Relaxed crystal structures

CsRb2Ag3Sb2 (R-3m), relaxed in r2SCAN+rVV10:
{"group": "R-3m", "cell": {"a": 6.37, "c": 23.006}, "sites": [["Cs", "3a", 0, 0, 0], ["Rb", "6c", 0, 0, 0.414], ["Ag", "9d", 0.5, 0, 0.5], ["Sb", "6c", 0, 0, 0.2531]]}

Rb2SbH (I4mm), relaxed in r2SCAN+rVV10:
{"group": "I4mm", "cell": {"a": 6.279, "c": 8.323}, "sites": [["Rb", "4b", 0, 0.5, 0.25], ["Sb", "2a", 0, 0, -0.0022], ["H", "2a", 0, 0, 0.207]]}

CsSbH2 (Amm2), relaxed in r2SCAN+rVV10:
{"group": "Amm2", "cell": {"a": 5.213, "b": 6.577, "c": 6.215}, "sites": [["Cs", "2b", 0.5, 0, 0.52], ["Sb", "2a", 0, 0, 0.0128], ["H", "4d", 0, 0.1862, 0.2119]]}

K2SbH (I4mm), relaxed in r2SCAN+rVV10:
{"group": "I4mm", "cell": {"a": 6.019, "c": 7.929}, "sites": [["K", "4b", 0, 0.5, 0.25], ["Sb", "2a", 0, 0, -0.0032], ["H", "2a", 0, 0, 0.2163]]}

KLiSbH (P4/nmm), relaxed in r2SCAN+rVV10:
{"group": "P4/nmm", "origin": 2, "cell": {"a": 5.009, "c": 7.764}, "sites": [["Li", "2a", 0.75, 0.25, 0], ["K", "2c", 0.25, 0.25, 0.6563], ["Sb", "2c", 0.25, 0.25, 0.2139], ["H", "2c", 0.25, 0.25, 0.9911]]}

K3SbH2 (P4mm), relaxed in r2SCAN+rVV10:
{"group": "P4mm", "cell": {"a": 5.531, "c": 5.168}, "sites": [["Sb", "1a", 0, 0, 0], ["H", "1a", 0, 0, 0.3383], ["H", "1b", 0.5, 0.5, 0.5052], ["K", "1b", 0.5, 0.5, 0.0056], ["K", "2c", 0.5, 0, 0.5082]]}

K9Sb3H5F (P4mm), relaxed in r2SCAN+rVV10:
{"group": "P4mm", "cell": {"a": 5.492, "c": 15.428}, "sites": [["Sb", "1a", 0, 0, 0], ["Sb", "1a", 0, 0, 0.3351], ["Sb", "1a", 0, 0, 0.6655], ["H", "1a", 0, 0, 0.1133], ["H", "1a", 0, 0, 0.4485], ["H", "1a", 0, 0, 0.7787], ["H", "1b", 0.5, 0.5, 0.17], ["F", "1b", 0.5, 0.5, 0.5019], ["H", "1b", 0.5, 0.5, 0.8339], ["K", "1b", 0.5, 0.5, 0.002], ["K", "1b", 0.5, 0.5, 0.3388], ["K", "1b", 0.5, 0.5, 0.6652], ["K", "2c", 0.5, 0, 0.1705], ["K", "2c", 0.5, 0, 0.503], ["K", "2c", 0.5, 0, 0.8353]]}

K3SbH2 (P31), relaxed in r2SCAN+rVV10:
{"group": "P3_1", "cell": {"a": 7.637, "c": 9.351}, "sites": [["Sb", "3a", 0.3145, 0.002, 0], ["H", "3a", 0.5314, 0.1001, 0.1063], ["H", "3a", 0.3355, -0.0002, 0.5011], ["K", "3a", -0.0033, 0.822, 0.3372], ["K", "3a", 0.4919, 0.822, 0.3359], ["K", "3a", 0.4985, 0.3303, 0.3346]]}

K9Sb3H5Br (P1), relaxed in r2SCAN+rVV10:
{"group": "P1", "cell": {"a": 7.745, "b": 7.926, "c": 9.848, "alpha": 91.02, "beta": 89.59, "gamma": 119.99}, "sites": [["Sb", "1a", 0.3145, 0.002, 0], ["Sb", "1a", 1.0051, 0.3176, 0.3406], ["Sb", "1a", 0.7084, 0.6879, 0.6779], ["H", "1a", 0.5038, 0.0714, 0.1208], ["H", "1a", 0.8978, 0.431, 0.4342], ["H", "1a", 0.5033, 0.5669, 0.7869], ["Br", "1a", 0.3172, -0.0137, 0.5075], ["H", "1a", -0.0008, 0.3363, 0.8569], ["H", "1a", 0.6564, 0.6562, 0.1628], ["K", "1a", 0.9987, 0.7812, 0.2936], ["K", "1a", 0.5463, 0.8165, 0.3605], ["K", "1a", 0.5039, 0.3371, 0.322], ["K", "1a", 0.1853, 0.1939, 0.7068], ["K", "1a", 0.1933, 0.659, 0.708], ["K", "1a", 0.7129, 0.1877, 0.6681], ["K", "1a", 0.8103, -0.0019, 0.0087], ["K", "1a", 0.2972, 0.5079, 0.0391], ["K", "1a", 0.7856, 0.4816, -0.0182]]}

K2SbH (P31), relaxed in r2SCAN+rVV10:
{"group": "P3_1", "cell": {"a": 5.903, "c": 14.337}, "sites": [["Sb", "3a", 0.3413, -0.0147, 0], ["H", "3a", 0.0734, 0.8477, 0.0751], ["K", "3a", 0.3561, 0.0165, 0.2527], ["K", "3a", 0.3017, -0.0196, 0.751]]}

K5SbH3I (P4mm), relaxed in r2SCAN+rVV10:
{"group": "P4mm", "cell": {"a": 5.497, "c": 9.799}, "sites": [["Sb", "1a", 0, 0, 0.993], ["H", "1a", 0, 0, 0.1702], ["I", "1a", 0, 0, 0.5108], ["K", "1b", 0.5, 0.5, 0.0012], ["H", "1b", 0.5, 0.5, 0.2689], ["H", "1b", 0.5, 0.5, 0.7343], ["K", "2c", 0.5, 0, 0.269], ["K", "2c", 0.5, 0, 0.7398]]}

K5SbH3I (Pmc21), relaxed in r2SCAN+rVV10:
{"group": "Pmc2_1", "cell": {"a": 10.284, "b": 7.606, "c": 7.602}, "sites": [["Sb", "2a", 0, 0.2353, 0.995], ["H", "2a", 0, 0.4018, 0.1527], ["K", "2a", 0, 0.7461, 0.0008], ["I", "2b", 0.5, 0.2517, -0.0019], ["H", "4c", 0.2572, 0.7483, -0.0033], ["K", "4c", 0.2696, -0.003, 0.2502], ["K", "4c", 0.2675, 0.498, 0.2455]]}
